Relaxed structures: ZrCo6P4

Biaxial strain was applied to ZrCo6P4 in the (10-10) plane. Positive strain is tensile. Indices refer to the conventional cell of the ordered crystal (P-6m2). The atoms and the rest of the lattice relaxed, so that the only stress is the imposed one.

ZrCo6P4 (P-6m2), -1.2% biaxial strain in the (10-10) plane, relaxed in r2SCAN (VASP):
{"group": "Amm2", "cell": {"a": 3.407, "b": 6.364, "c": 11.265}, "sites": [["Co", "2a", 0, 0, 0.5333], ["Co", "2b", 0.5, 0, 0.1981], ["Co", "4d", 0, 0.2004, 0.7329], ["Co", "4e", 0.5, 0.2023, 0.4014], ["P", "2a", 0, 0, 0.3335], ["P", "2b", 0.5, 0, 0.8101], ["P", "4e", 0.5, 0.2143, 0.5948], ["Zr", "2a", 0, 0, 0.0001]]}

ZrCo6P4 (P-6m2), -1.2% biaxial strain in the (10-10) plane, relaxed in PBEsol (VASP):
{"group": "Amm2", "cell": {"a": 3.402, "b": 6.332, "c": 11.212}, "sites": [["Co", "2a", 0, 0, 0.5335], ["Co", "2b", 0.5, 0, 0.199], ["Co", "4d", 0, 0.2001, 0.7326], ["Co", "4e", 0.5, 0.2017, 0.4012], ["P", "2a", 0, 0, 0.3336], ["P", "2b", 0.5, 0, 0.8093], ["P", "4e", 0.5, 0.2136, 0.5951], ["Zr", "2a", 0, 0, 0.0001]]}

ZrCo6P4 (P-6m2), +1.2% biaxial strain in the (10-10) plane, relaxed in r2SCAN (VASP):
{"group": "Amm2", "cell": {"a": 3.489, "b": 6.518, "c": 11.053}, "sites": [["Co", "2a", 0, 0, 0.467], ["Co", "2b", 0.5, 0, 0.8015], ["Co", "4d", 0, 0.1999, 0.2661], ["Co", "4e", 0.5, 0.203, 0.5997], ["P", "2a", 0, 0, 0.667], ["P", "2b", 0.5, 0, 0.1898], ["P", "4e", 0.5, 0.2164, 0.4049], ["Zr", "2a", 0, 0, 0]]}

ZrCo6P4 (P-6m2), +1.2% biaxial strain in the (10-10) plane, relaxed in PBEsol (VASP):
{"group": "Amm2", "cell": {"a": 3.485, "b": 6.486, "c": 10.996}, "sites": [["Co", "2a", 0, 0, 0.4666], ["Co", "2b", 0.5, 0, 0.8011], ["Co", "4d", 0, 0.1994, 0.2662], ["Co", "4e", 0.5, 0.2017, 0.6001], ["P", "2a", 0, 0, 0.6671], ["P", "2b", 0.5, 0, 0.1903], ["P", "4e", 0.5, 0.215, 0.4045], ["Zr", "2a", 0, 0, 0]]}

ZrCo6P4 (P-6m2), +2.4% biaxial strain in the (10-10) plane, relaxed in r2SCAN (VASP):
{"group": "Amm2", "cell": {"a": 3.531, "b": 6.595, "c": 10.954}, "sites": [["Co", "2a", 0, 0, 0.4674], ["Co", "2b", 0.5, 0, 0.8012], ["Co", "4d", 0, 0.1996, 0.2657], ["Co", "4e", 0.5, 0.2037, 0.6002], ["P", "2a", 0, 0, 0.6676], ["P", "2b", 0.5, 0, 0.1898], ["P", "4e", 0.5, 0.2176, 0.4045], ["Zr", "2a", 0, 0, 0.9999]]}

ZrCo6P4 (P-6m2), +2.4% biaxial strain in the (10-10) plane, relaxed in PBEsol (VASP):
{"group": "Amm2", "cell": {"a": 3.526, "b": 6.563, "c": 10.895}, "sites": [["Co", "2a", 0, 0, 0.5332], ["Co", "2b", 0.5, 0, 0.199], ["Co", "4d", 0, 0.199, 0.7343], ["Co", "4e", 0.5, 0.2021, 0.3994], ["P", "2a", 0, 0, 0.3322], ["P", "2b", 0.5, 0, 0.8099], ["P", "4e", 0.5, 0.2159, 0.5958], ["Zr", "2a", 0, 0, 0.0001]]}

ZrCo6P4 (P-6m2), +2.4% biaxial strain in the (10-10) plane, other dimensions held, relaxed in r2SCAN (VASP):
{"group": "Amm2", "cell": {"a": 3.531, "b": 6.595, "c": 11.156}, "sites": [["Co", "2a", 0, 0, 0.4674], ["Co", "2b", 0.5, 0, 0.8015], ["Co", "4d", 0, 0.2001, 0.2662], ["Co", "4e", 0.5, 0.2038, 0.5995], ["P", "2a", 0, 0, 0.667], ["P", "2b", 0.5, 0, 0.1891], ["P", "4e", 0.5, 0.2177, 0.4052], ["Zr", "2a", 0, 0, 0.9999]]}

ZrCo6P4 (P-6m2), +2.4% biaxial strain in the (10-10) plane, other dimensions held, relaxed in PBEsol (VASP):
{"group": "Amm2", "cell": {"a": 3.526, "b": 6.563, "c": 11.101}, "sites": [["Co", "2a", 0, 0, 0.5332], ["Co", "2b", 0.5, 0, 0.1989], ["Co", "4d", 0, 0.1996, 0.7338], ["Co", "4e", 0.5, 0.2022, 0.4], ["P", "2a", 0, 0, 0.3328], ["P", "2b", 0.5, 0, 0.8103], ["P", "4e", 0.5, 0.2161, 0.5952], ["Zr", "2a", 0, 0, 0]]}
